Relaxed structures from a DFT study of ZnMe2 adsorbed on bare α-Al2O3(0001)

They can include metastable forms and reference structures, such as a clean host or a free molecule. Learned potentials proposed many of the starting structures, and made any amorphous part.

A slab (Al56C2H6O84Zn), relaxed in r2SCAN+rVV10 with the first 35 atoms held:
149
Lattice="12.5758 0 0 -6.2879 10.891 0 0 0 28" pbc="T T F"
Al 0.001 0 5
Al 8.085 1.556 5
Al 3.594 3.112 5
Al -0.897 4.668 5
Al 7.187 6.224 5
Al 2.696 7.78 5
Al -1.796 9.335 5
O 11.002 0.59 5.137
O 1.299 1.069 5.137
O 3.871 1.453 5.137
O 6.511 2.146 5.137
O 9.383 2.625 5.137
O -0.621 3.009 5.137
O 2.019 3.702 5.137
O 4.892 4.181 5.137
O 7.464 4.565 5.137
O -2.472 5.258 5.137
O 0.401 5.737 5.137
O 2.972 6.121 5.137
O 5.612 6.814 5.137
O -4.091 7.293 5.137
O -1.519 7.677 5.137
O 1.121 8.369 5.137
O 3.994 8.848 5.137
O 6.565 9.233 5.137
O -3.37 9.925 5.137
O -0.498 10.404 5.137
O 2.074 10.789 5.137
Al 5.391 1.038 6.002
Al 0.899 2.594 6.002
Al 8.984 4.149 6.002
Al 4.492 5.705 6.002
Al 0.001 7.261 6.002
Al -4.49 8.817 6.002
Al 3.594 10.373 6.002
Al 2.698 0.525 6.277
Al 10.778 2.08 6.286
Al 6.289 3.629 6.285
Al 1.795 5.186 6.287
Al -2.692 6.735 6.283
Al 5.387 8.296 6.286
Al 0.902 9.855 6.285
O 4.272 0.05 7.278
O 6.797 0.558 7.282
O 9.6 0.928 7.29
O -0.222 1.628 7.273
O 2.294 2.116 7.268
O 5.107 2.489 7.269
O 7.873 3.178 7.281
O 10.376 3.68 7.275
O 0.609 4.051 7.28
O 3.38 4.735 7.275
O 5.891 5.228 7.282
O 8.688 5.614 7.293
O -1.113 6.285 7.28
O 1.406 6.784 7.286
O 4.205 7.159 7.285
O 6.97 7.84 7.295
O -3.087 8.339 7.275
O -0.276 8.706 7.27
O 2.491 9.395 7.289
O 5.018 9.886 7.305
O -4.793 10.258 7.283
Al -0.003 0.041 8.171
Al 8.091 1.563 8.187
Al 3.592 3.116 8.154
Al -0.907 4.668 8.185
Al 7.169 6.208 8.199
Al 2.699 7.775 8.189
Al -1.767 9.323 8.158
Al -4.487 8.799 8.51
Al 5.409 1.037 8.598
Al 0.89 2.624 8.614
Al 8.984 4.15 8.594
Al 4.484 5.701 8.594
Al 0.012 7.248 8.59
Al 3.595 10.367 8.598
O 1.109 0.952 9.429
O 3.869 1.676 9.406
O -0.637 3.229 9.449
O 8.368 0.099 9.495
O 11.201 0.452 9.481
O 6.7 2.035 9.463
O 9.202 2.531 9.488
O 2.211 3.594 9.457
O 4.709 4.082 9.476
O 7.472 4.777 9.491
O -2.306 5.15 9.485
O 0.217 5.639 9.486
O 2.981 6.324 9.494
O 5.777 6.692 9.488
O 8.297 7.244 9.52
O -1.503 7.88 9.462
O 1.294 8.257 9.49
O 3.823 8.754 9.502
O -3.244 9.795 9.467
O -0.691 10.285 9.451
O 6.702 9.396 9.633
Al 2.703 0.562 10.285
Al 10.801 2.084 10.492
Al 6.27 3.599 10.486
Al 1.781 5.149 10.503
Al -2.681 6.73 10.504
Al 5.376 8.276 10.543
Al 0.881 9.869 10.496
Al 3.586 3.108 10.732
Al -1.784 9.323 10.732
Al 0.014 0.058 10.809
Al 8.059 1.546 10.775
Al -0.875 4.64 10.774
Al 7.166 6.198 10.802
Al 2.68 7.773 10.77
Al -4.536 8.813 11.229
O 4.097 0.013 11.484
O 6.908 0.46 11.642
O 9.599 1.138 11.624
O -0.366 1.578 11.589
O 2.422 1.989 11.552
O 5.09 2.649 11.595
O 7.671 3.073 11.638
O -2.019 3.557 11.638
O 0.632 4.205 11.614
O 3.189 4.609 11.638
O 6.043 5.086 11.641
O 8.705 5.794 11.627
O -1.293 6.181 11.631
O 1.57 6.66 11.639
O 6.776 7.729 11.634
O -2.945 8.253 11.564
O -0.291 8.918 11.64
O 2.287 9.307 11.635
O 5.18 9.803 11.644
O 4.192 7.354 11.656
O -4.698 10.504 11.692
Al 8.98 4.136 11.756
Al 4.474 5.692 11.78
Al -0.002 7.255 11.773
Al 3.594 10.372 11.766
Al 5.359 1.04 12.108
Al 0.875 2.61 12.255
Zn 2.843 0.686 13.007
H 5.583 0.689 14.11
C 4.509 0.979 14.201
C 1.104 2.232 14.201
H 1.264 1.193 14.549
H 4.511 1.977 14.638
H 0.12 2.457 14.634
H 1.834 2.853 14.727
H 4.232 0.267 14.987

A slab (Al56C2H6O84Zn), relaxed in r2SCAN+rVV10 with the first 35 atoms held:
149
Lattice="12.5758 0 0 -6.2879 10.891 0 0 0 28" pbc="T T F"
Al 0.001 0 5
Al 8.085 1.556 5
Al 3.594 3.112 5
Al -0.897 4.668 5
Al 7.187 6.224 5
Al 2.696 7.78 5
Al -1.796 9.335 5
O 11.002 0.59 5.137
O 1.299 1.069 5.137
O 3.871 1.453 5.137
O 6.511 2.146 5.137
O 9.383 2.625 5.137
O -0.621 3.009 5.137
O 2.019 3.702 5.137
O 4.892 4.181 5.137
O 7.464 4.565 5.137
O -2.472 5.258 5.137
O 0.401 5.737 5.137
O 2.972 6.121 5.137
O 5.612 6.814 5.137
O -4.091 7.293 5.137
O -1.519 7.677 5.137
O 1.121 8.369 5.137
O 3.994 8.848 5.137
O 6.565 9.233 5.137
O -3.37 9.925 5.137
O -0.498 10.404 5.137
O 2.074 10.789 5.137
Al 5.391 1.038 6.002
Al 0.899 2.594 6.002
Al 8.984 4.149 6.002
Al 4.492 5.705 6.002
Al 0.001 7.261 6.002
Al -4.49 8.817 6.002
Al 3.594 10.373 6.002
Al 2.698 0.525 6.277
Al 10.778 2.08 6.286
Al 6.289 3.629 6.285
Al 1.795 5.186 6.286
Al -2.692 6.735 6.283
Al 5.387 8.296 6.286
Al 0.902 9.855 6.284
O 4.272 0.05 7.278
O 6.797 0.558 7.282
O 9.6 0.928 7.29
O -0.222 1.628 7.273
O 2.294 2.116 7.268
O 5.107 2.489 7.269
O 7.873 3.178 7.281
O 10.376 3.68 7.275
O 0.609 4.051 7.28
O 3.38 4.735 7.275
O 5.891 5.228 7.282
O 8.688 5.614 7.293
O -1.113 6.285 7.28
O 1.406 6.784 7.286
O 4.205 7.159 7.285
O 6.97 7.839 7.295
O -3.087 8.339 7.274
O -0.276 8.706 7.27
O 2.491 9.395 7.289
O 5.018 9.886 7.305
O -4.792 10.258 7.283
Al -0.003 0.041 8.171
Al 8.091 1.563 8.186
Al 3.592 3.115 8.154
Al -0.907 4.668 8.184
Al 7.168 6.207 8.199
Al 2.699 7.775 8.188
Al -1.767 9.322 8.157
Al -4.487 8.799 8.509
Al 5.409 1.037 8.598
Al 0.89 2.624 8.613
Al 8.984 4.15 8.593
Al 4.484 5.701 8.594
Al 0.012 7.248 8.589
Al 3.595 10.367 8.598
O 1.109 0.952 9.429
O 3.869 1.676 9.405
O -0.637 3.229 9.449
O 8.369 0.099 9.495
O 11.2 0.452 9.481
O 6.7 2.036 9.463
O 9.202 2.532 9.488
O 2.211 3.593 9.457
O 4.709 4.082 9.475
O 7.472 4.777 9.49
O -2.306 5.151 9.485
O 0.217 5.639 9.486
O 2.982 6.323 9.494
O 5.777 6.692 9.487
O 8.298 7.244 9.52
O -1.502 7.88 9.462
O 1.294 8.257 9.49
O 3.823 8.754 9.502
O -3.244 9.795 9.467
O -0.691 10.284 9.45
O 6.701 9.396 9.631
Al 2.703 0.562 10.283
Al 10.801 2.084 10.492
Al 6.27 3.599 10.485
Al 1.781 5.148 10.503
Al -2.681 6.73 10.504
Al 5.376 8.276 10.542
Al 0.882 9.869 10.496
Al 3.586 3.108 10.732
Al -1.783 9.323 10.732
Al 0.015 0.058 10.809
Al 8.059 1.546 10.774
Al -0.874 4.639 10.774
Al 7.166 6.198 10.801
Al 2.68 7.773 10.77
Al -4.535 8.813 11.227
O 4.098 0.014 11.482
O 6.908 0.46 11.642
O 9.599 1.138 11.624
O -0.367 1.578 11.589
O 2.422 1.988 11.553
O 5.091 2.65 11.594
O 7.671 3.073 11.638
O -2.019 3.557 11.638
O 0.632 4.205 11.614
O 3.189 4.609 11.639
O 6.043 5.087 11.64
O 8.705 5.794 11.627
O -1.293 6.182 11.631
O 1.571 6.66 11.639
O 6.777 7.73 11.633
O -2.944 8.254 11.564
O -0.291 8.919 11.64
O 2.287 9.307 11.635
O 5.181 9.803 11.644
O 4.193 7.354 11.655
O -4.697 10.504 11.691
Al 8.98 4.136 11.755
Al 4.474 5.692 11.778
Al -0.001 7.255 11.772
Al 3.594 10.372 11.765
Al 5.359 1.04 12.109
Al 0.874 2.61 12.255
Zn 2.849 0.682 13.003
H 5.593 0.673 14.115
C 4.522 0.974 14.199
C 1.117 2.239 14.201
H 1.28 1.199 14.545
H 4.53 1.971 14.638
H 0.145 2.469 14.657
H 1.862 2.858 14.709
H 4.231 0.263 14.98

A slab (Al56C2H6O84Zn), relaxed in r2SCAN+rVV10 with the first 35 atoms held:
149
Lattice="12.5758 0 0 -6.2879 10.891 0 0 0 28" pbc="T T F"
Al 0.001 0 5
Al 8.085 1.556 5
Al 3.594 3.112 5
Al -0.897 4.668 5
Al 7.187 6.224 5
Al 2.696 7.78 5
Al -1.796 9.335 5
O 11.002 0.59 5.137
O 1.299 1.069 5.137
O 3.871 1.453 5.137
O 6.511 2.146 5.137
O 9.383 2.625 5.137
O -0.621 3.009 5.137
O 2.019 3.702 5.137
O 4.892 4.181 5.137
O 7.464 4.565 5.137
O -2.472 5.258 5.137
O 0.401 5.737 5.137
O 2.972 6.121 5.137
O 5.612 6.814 5.137
O -4.091 7.293 5.137
O -1.519 7.677 5.137
O 1.121 8.369 5.137
O 3.994 8.848 5.137
O 6.565 9.233 5.137
O -3.37 9.925 5.137
O -0.498 10.404 5.137
O 2.074 10.789 5.137
Al 5.391 1.038 6.002
Al 0.899 2.594 6.002
Al 8.984 4.149 6.002
Al 4.492 5.705 6.002
Al 0.001 7.261 6.002
Al -4.49 8.817 6.002
Al 3.594 10.373 6.002
Al 2.688 0.524 6.28
Al 10.784 2.076 6.286
Al 6.291 3.635 6.284
Al 1.796 5.187 6.287
Al -2.695 6.737 6.283
Al 5.389 8.298 6.285
Al 0.904 9.85 6.283
O 4.282 0.054 7.284
O 6.793 0.566 7.288
O 9.602 0.931 7.277
O -0.209 1.619 7.274
O 2.316 2.115 7.287
O 5.097 2.488 7.282
O 7.855 3.158 7.3
O 10.373 3.675 7.274
O 0.616 4.049 7.28
O 3.377 4.738 7.277
O 5.891 5.226 7.278
O 8.687 5.598 7.281
O -1.115 6.295 7.28
O 1.401 6.796 7.28
O 4.205 7.158 7.283
O 6.971 7.839 7.285
O -3.094 8.333 7.278
O -0.289 8.733 7.296
O 2.483 9.399 7.279
O 5.003 9.892 7.284
O -4.776 10.262 7.277
Al 0.005 0.005 8.175
Al 8.116 1.539 8.192
Al 3.588 3.142 8.188
Al -0.903 4.67 8.176
Al 7.18 6.215 8.18
Al 2.699 7.783 8.181
Al -1.816 9.316 8.176
Al 5.388 1.042 8.493
Al 0.89 2.606 8.62
Al 8.979 4.146 8.596
Al 4.488 5.712 8.596
Al 0.011 7.264 8.594
Al -4.503 8.803 8.577
Al 3.611 10.37 8.594
O 1.127 0.953 9.438
O -0.641 3.233 9.433
O 8.389 0.107 9.469
O 11.193 0.476 9.47
O 3.915 1.629 9.501
O 9.18 2.52 9.482
O 2.223 3.567 9.48
O 4.699 4.094 9.475
O 7.461 4.769 9.482
O -2.306 5.154 9.472
O 0.218 5.649 9.466
O 2.977 6.327 9.484
O 5.79 6.704 9.477
O 8.304 7.201 9.487
O -1.505 7.912 9.475
O 1.302 8.272 9.485
O 3.821 8.751 9.479
O 6.603 9.439 9.508
O -3.198 9.806 9.463
O 6.6 1.989 9.551
O -0.688 10.397 9.557
Al 2.664 0.523 10.364
Al 10.83 2.084 10.491
Al 6.264 3.651 10.516
Al 1.78 5.162 10.498
Al -2.688 6.729 10.476
Al 5.393 8.305 10.482
Al 0.947 9.85 10.522
Al 0.013 0.049 10.774
Al 8.132 1.553 10.802
Al 3.551 3.12 10.807
Al -0.872 4.648 10.756
Al 7.182 6.216 10.76
Al 2.703 7.767 10.761
Al -1.792 9.323 10.78
Al 5.455 1.049 11.135
O 4.096 0.024 11.573
O 6.989 0.439 11.602
O 9.647 1.136 11.639
O -0.344 1.576 11.569
O 5.091 2.67 11.591
O 7.693 3.091 11.618
O -2.018 3.566 11.621
O 0.637 4.214 11.566
O 6.059 5.124 11.642
O 8.705 5.812 11.626
O -1.293 6.19 11.61
O 1.579 6.671 11.632
O 4.222 7.365 11.629
O 6.776 7.734 11.632
O -2.918 8.234 11.63
O -0.269 8.907 11.626
O 2.335 9.297 11.639
O 5.201 9.796 11.633
O 2.419 1.977 11.67
O 3.19 4.643 11.654
Al -4.505 8.796 11.73
O -4.725 10.483 11.651
Al 8.99 4.157 11.799
Al 4.486 5.71 11.815
Al 0.006 7.248 11.81
Al 3.626 10.371 11.825
Al 0.828 2.648 12.321
Zn 2.961 0.723 13.139
C 0.804 2.67 14.276
H -0.059 3.28 14.573
H 1.684 3.138 14.727
H 0.675 1.698 14.759
C 3.159 0.139 14.957
H -2.249 10.392 15.061
H -4.006 10.465 15.281
H 3.265 0.99 15.63

A slab (Al56C2H6O84Zn), relaxed in r2SCAN+rVV10 with the first 35 atoms held:
149
Lattice="12.5758 0 0 -6.2879 10.891 0 0 0 28" pbc="T T F"
Al 0.001 0 5
Al 8.085 1.556 5
Al 3.594 3.112 5
Al -0.897 4.668 5
Al 7.187 6.224 5
Al 2.696 7.78 5
Al -1.796 9.335 5
O 11.002 0.59 5.137
O 1.299 1.069 5.137
O 3.871 1.453 5.137
O 6.511 2.146 5.137
O 9.383 2.625 5.137
O -0.621 3.009 5.137
O 2.019 3.702 5.137
O 4.892 4.181 5.137
O 7.464 4.565 5.137
O -2.472 5.258 5.137
O 0.401 5.737 5.137
O 2.972 6.121 5.137
O 5.612 6.814 5.137
O -4.091 7.293 5.137
O -1.519 7.677 5.137
O 1.121 8.369 5.137
O 3.994 8.848 5.137
O 6.565 9.233 5.137
O -3.37 9.925 5.137
O -0.498 10.404 5.137
O 2.074 10.789 5.137
Al 5.391 1.038 6.002
Al 0.899 2.594 6.002
Al 8.984 4.149 6.002
Al 4.492 5.705 6.002
Al 0.001 7.261 6.002
Al -4.49 8.817 6.002
Al 3.594 10.373 6.002
Al 2.7 0.514 6.277
Al 10.773 2.077 6.283
Al 6.295 3.63 6.286
Al 1.798 5.191 6.286
Al -2.696 6.743 6.285
Al 5.389 8.295 6.285
Al 0.899 9.856 6.286
O 4.279 0.069 7.268
O 6.798 0.56 7.28
O 9.594 0.934 7.28
O -0.216 1.617 7.275
O 2.299 2.135 7.283
O 5.115 2.491 7.273
O 7.881 3.178 7.275
O 10.4 3.673 7.293
O 0.61 4.048 7.295
O 3.359 4.716 7.305
O 5.886 5.226 7.29
O 8.698 5.597 7.281
O -1.112 6.289 7.282
O 1.404 6.782 7.286
O 4.197 7.149 7.29
O 6.967 7.839 7.282
O -3.092 8.337 7.269
O -0.283 8.709 7.275
O 2.478 9.395 7.286
O 4.984 9.89 7.27
O -4.786 10.28 7.278
Al 8.09 1.565 8.184
Al 3.631 3.096 8.171
Al -0.902 4.692 8.199
Al 7.19 6.216 8.186
Al 2.69 7.779 8.188
Al -1.792 9.336 8.154
Al 6.263 10.873 8.157
Al 0.882 2.6 8.509
Al 5.421 1.031 8.613
Al 8.984 4.149 8.593
Al 4.487 5.707 8.598
Al 0.001 7.271 8.594
Al -4.501 8.802 8.598
Al 3.577 10.37 8.589
O 3.864 1.677 9.429
O 6.709 2.05 9.449
O -3.177 9.815 9.405
O 8.369 0.106 9.486
O 11.17 0.474 9.462
O 1.123 1.025 9.467
O 9.207 2.535 9.485
O -0.569 3.196 9.52
O 4.673 4.078 9.481
O 7.473 4.77 9.488
O -2.293 5.145 9.49
O 0.212 5.655 9.488
O 2.976 6.317 9.502
O 5.784 6.707 9.495
O 8.295 7.184 9.463
O -1.513 7.885 9.476
O 1.291 8.26 9.494
O 3.809 8.755 9.49
O 6.558 9.46 9.45
O -0.688 10.292 9.457
O 2.092 3.502 9.632
Al 2.73 0.491 10.283
Al 10.763 2.07 10.504
Al 6.286 3.608 10.492
Al 1.785 5.211 10.542
Al -2.712 6.775 10.486
Al 5.412 8.306 10.496
Al 0.874 9.887 10.503
Al -1.796 9.345 10.733
Al 6.271 10.887 10.732
Al 8.049 1.551 10.774
Al 3.637 3.072 10.809
Al -0.909 4.7 10.802
Al 7.191 6.251 10.774
Al 2.697 7.797 10.769
Al 0.918 2.635 11.227
O -4.731 10.448 11.482
O 4.104 0.022 11.554
O 6.92 0.463 11.613
O 9.594 1.142 11.631
O -0.362 1.536 11.564
O 5.144 2.642 11.589
O 7.684 3.083 11.637
O -2.028 3.568 11.627
O 0.612 4.271 11.633
O 3.205 4.616 11.644
O 6.068 5.122 11.624
O 8.707 5.824 11.638
O -1.31 6.228 11.64
O 4.223 7.37 11.635
O 6.827 7.792 11.642
O -2.945 8.271 11.595
O -0.297 8.938 11.639
O 2.289 9.314 11.639
O 5.175 9.796 11.64
O 2.463 1.93 11.692
O 1.579 6.696 11.655
Al 8.974 4.16 11.755
Al 4.491 5.706 11.765
Al -0.001 7.284 11.778
Al 3.59 10.378 11.773
Al -4.473 8.843 12.109
Al 5.418 1.051 12.255
Zn 2.758 0.308 13.004
H -4.893 8.817 14.111
C 4.981 1.028 14.201
C -4.111 9.608 14.201
H 3.995 1.397 14.547
H -3.248 9.116 14.647
H 5.152 0.076 14.709
H 5.659 1.762 14.655
H -4.601 10.208 14.977

A slab (Al56C2H6O84Zn), relaxed in r2SCAN+rVV10 with the first 35 atoms held:
149
Lattice="12.5758 0 0 -6.2879 10.891 0 0 0 28" pbc="T T F"
Al 0.001 0 5
Al 8.085 1.556 5
Al 3.594 3.112 5
Al -0.897 4.668 5
Al 7.187 6.224 5
Al 2.696 7.78 5
Al -1.796 9.335 5
O 11.002 0.59 5.137
O 1.299 1.069 5.137
O 3.871 1.453 5.137
O 6.511 2.146 5.137
O 9.383 2.625 5.137
O -0.621 3.009 5.137
O 2.019 3.702 5.137
O 4.892 4.181 5.137
O 7.464 4.565 5.137
O -2.472 5.258 5.137
O 0.401 5.737 5.137
O 2.972 6.121 5.137
O 5.612 6.814 5.137
O -4.091 7.293 5.137
O -1.519 7.677 5.137
O 1.121 8.369 5.137
O 3.994 8.848 5.137
O 6.565 9.233 5.137
O -3.37 9.925 5.137
O -0.498 10.404 5.137
O 2.074 10.789 5.137
Al 5.391 1.038 6.002
Al 0.899 2.594 6.002
Al 8.984 4.149 6.002
Al 4.492 5.705 6.002
Al 0.001 7.261 6.002
Al -4.49 8.817 6.002
Al 3.594 10.373 6.002
Al 2.7 0.514 6.276
Al 10.773 2.077 6.282
Al 6.294 3.63 6.285
Al 1.798 5.191 6.285
Al -2.696 6.743 6.285
Al 5.389 8.295 6.285
Al 0.899 9.856 6.286
O 4.279 0.069 7.268
O 6.798 0.56 7.28
O 9.594 0.934 7.28
O -0.216 1.617 7.275
O 2.299 2.135 7.283
O 5.115 2.491 7.273
O 7.881 3.178 7.275
O 10.4 3.673 7.293
O 0.61 4.048 7.295
O 3.359 4.716 7.305
O 5.886 5.226 7.29
O 8.698 5.597 7.281
O -1.112 6.288 7.282
O 1.404 6.782 7.286
O 4.197 7.149 7.29
O 6.967 7.839 7.282
O -3.092 8.337 7.269
O -0.283 8.709 7.275
O 2.478 9.395 7.286
O 4.984 9.89 7.27
O -4.786 10.28 7.278
Al 8.09 1.565 8.184
Al 3.631 3.096 8.171
Al -0.902 4.692 8.199
Al 7.19 6.216 8.186
Al 2.69 7.779 8.188
Al -1.791 9.336 8.153
Al 6.263 10.873 8.157
Al 0.882 2.6 8.509
Al 5.421 1.031 8.613
Al 8.984 4.149 8.593
Al 4.487 5.707 8.598
Al 0.001 7.271 8.593
Al -4.501 8.802 8.598
Al 3.577 10.37 8.589
O 3.864 1.677 9.429
O 6.709 2.05 9.449
O 6.558 9.46 9.45
O -3.177 9.815 9.405
O 8.369 0.106 9.486
O 11.17 0.474 9.462
O 1.123 1.025 9.467
O 9.207 2.535 9.485
O -0.569 3.196 9.52
O 4.673 4.078 9.481
O 7.474 4.769 9.488
O -2.293 5.145 9.49
O 0.213 5.655 9.488
O 2.976 6.316 9.502
O 5.784 6.707 9.495
O 8.295 7.184 9.463
O -1.513 7.885 9.476
O 1.291 8.26 9.494
O 3.81 8.755 9.491
O -0.688 10.292 9.457
O 2.092 3.502 9.632
Al 2.729 0.491 10.283
Al 10.763 2.07 10.504
Al 6.286 3.608 10.492
Al 1.785 5.21 10.542
Al -2.712 6.775 10.485
Al 5.412 8.306 10.496
Al 0.874 9.887 10.503
Al -1.796 9.345 10.732
Al 6.272 10.887 10.731
Al 8.049 1.551 10.774
Al 3.637 3.072 10.809
Al -0.909 4.699 10.802
Al 7.191 6.252 10.774
Al 2.698 7.797 10.769
Al 0.918 2.635 11.227
O -4.731 10.449 11.481
O 4.105 0.022 11.553
O 6.92 0.463 11.614
O 9.594 1.142 11.631
O -0.362 1.536 11.564
O 5.144 2.642 11.589
O 7.684 3.083 11.638
O -2.028 3.568 11.627
O 0.612 4.271 11.633
O 3.205 4.616 11.644
O 6.068 5.122 11.624
O 8.707 5.824 11.638
O -1.31 6.228 11.64
O 4.223 7.37 11.635
O 6.827 7.792 11.642
O -2.945 8.271 11.594
O -0.297 8.938 11.639
O 2.289 9.314 11.639
O 5.176 9.797 11.64
O 2.463 1.93 11.692
O 1.579 6.696 11.655
Al 8.974 4.16 11.754
Al 4.492 5.706 11.764
Al -0.001 7.283 11.777
Al 3.59 10.378 11.771
Al -4.473 8.843 12.109
Al 5.417 1.051 12.255
Zn 2.761 0.307 13.003
H -4.912 8.829 14.109
C 4.975 1.026 14.201
C -4.117 9.606 14.197
H 3.988 1.394 14.547
H -3.26 9.102 14.644
H 5.147 0.072 14.708
H 5.652 1.759 14.657
H -4.594 10.215 14.973

A slab (Al56C2H6O84Zn), relaxed in r2SCAN+rVV10 with the first 35 atoms held:
149
Lattice="12.5758 0 0 -6.2879 10.891 0 0 0 28" pbc="T T F"
Al 0.001 0 5
Al 8.085 1.556 5
Al 3.594 3.112 5
Al -0.897 4.668 5
Al 7.187 6.224 5
Al 2.696 7.78 5
Al -1.796 9.335 5
O 11.002 0.59 5.137
O 1.299 1.069 5.137
O 3.871 1.453 5.137
O 6.511 2.146 5.137
O 9.383 2.625 5.137
O -0.621 3.009 5.137
O 2.019 3.702 5.137
O 4.892 4.181 5.137
O 7.464 4.565 5.137
O -2.472 5.258 5.137
O 0.401 5.737 5.137
O 2.972 6.121 5.137
O 5.612 6.814 5.137
O -4.091 7.293 5.137
O -1.519 7.677 5.137
O 1.121 8.369 5.137
O 3.994 8.848 5.137
O 6.565 9.233 5.137
O -3.37 9.925 5.137
O -0.498 10.404 5.137
O 2.074 10.789 5.137
Al 5.391 1.038 6.002
Al 0.899 2.594 6.002
Al 8.984 4.149 6.002
Al 4.492 5.705 6.002
Al 0.001 7.261 6.002
Al -4.49 8.817 6.002
Al 3.594 10.373 6.002
Al 2.695 0.521 6.284
Al 10.782 2.075 6.284
Al 6.288 3.631 6.284
Al 1.797 5.185 6.284
Al -2.694 6.742 6.284
Al 5.391 8.299 6.284
Al 0.899 9.854 6.283
O 4.277 0.061 7.283
O 6.792 0.561 7.283
O 9.593 0.934 7.283
O -0.216 1.618 7.279
O 2.302 2.115 7.278
O 5.102 2.491 7.283
O 7.868 3.173 7.284
O 10.38 3.674 7.277
O 0.612 4.048 7.278
O 3.383 4.734 7.277
O 5.895 5.229 7.282
O 8.694 5.602 7.282
O -1.114 6.285 7.283
O 1.403 6.785 7.283
O 4.205 7.159 7.284
O 6.972 7.84 7.282
O -3.087 8.339 7.284
O -0.287 8.713 7.283
O 2.48 9.397 7.283
O 4.997 9.896 7.283
O -4.777 10.263 7.277
Al 0.007 0.003 8.174
Al 8.085 1.557 8.179
Al 3.588 3.116 8.174
Al -0.898 4.662 8.174
Al 7.187 6.224 8.179
Al 2.696 7.78 8.179
Al -1.796 9.335 8.179
Al 5.388 1.04 8.578
Al 0.899 2.594 8.606
Al 8.984 4.149 8.579
Al 4.492 5.705 8.579
Al 0.001 7.257 8.579
Al -4.491 8.817 8.579
Al 3.597 10.374 8.579
O 8.378 0.104 9.482
O 11.173 0.475 9.479
O 1.114 0.957 9.456
O 3.885 1.659 9.479
O 6.68 2.03 9.482
O 9.199 2.537 9.486
O -0.626 3.225 9.456
O 2.209 3.598 9.455
O 4.709 4.096 9.485
O 7.478 4.771 9.482
O -2.306 5.142 9.485
O 0.216 5.646 9.479
O 2.989 6.325 9.486
O 5.783 6.699 9.482
O 8.3 7.202 9.482
O -1.503 7.882 9.482
O 1.291 8.252 9.483
O 3.808 8.759 9.482
O 6.583 9.434 9.485
O -3.202 9.809 9.486
O -0.684 10.315 9.483
Al 2.681 0.535 10.477
Al 10.802 2.08 10.477
Al 6.283 3.63 10.479
Al 1.791 5.166 10.477
Al -2.691 6.738 10.479
Al 5.393 8.304 10.479
Al 0.899 9.854 10.478
Al 0.008 0.021 10.755
Al 8.091 1.558 10.761
Al 3.573 3.109 10.755
Al -0.884 4.652 10.755
Al 7.187 6.224 10.762
Al 2.694 7.774 10.761
Al -1.8 9.34 10.761
O 6.967 0.449 11.622
O 9.612 1.145 11.625
O -0.379 1.545 11.601
O 2.447 2.011 11.6
O 5.103 2.7 11.622
O 7.683 3.079 11.624
O -2.009 3.558 11.637
O 0.63 4.225 11.6
O 3.188 4.63 11.638
O 6.069 5.114 11.624
O 8.707 5.81 11.625
O -1.294 6.181 11.622
O 1.576 6.663 11.625
O 4.216 7.367 11.624
O 6.786 7.747 11.624
O -2.913 8.225 11.624
O -0.277 8.921 11.622
O 2.295 9.302 11.622
O 5.177 9.791 11.622
O -4.77 10.484 11.638
O -2.203 10.864 11.625
Al 5.389 1.04 11.713
Al 8.986 4.149 11.708
Al 4.49 5.704 11.706
Al 0 7.258 11.713
Al -4.491 8.819 11.707
Al 3.597 10.373 11.714
Al 0.899 2.594 12.036
H 1.202 1.577 13.982
H -0.12 2.853 13.997
H 1.646 3.36 13.963
C 0.914 2.598 14.258
Zn 0.961 2.615 16.189
C 1.012 2.634 18.092
H 0.179 2.065 18.508
H 1.941 2.193 18.459
H 0.948 3.656 18.471
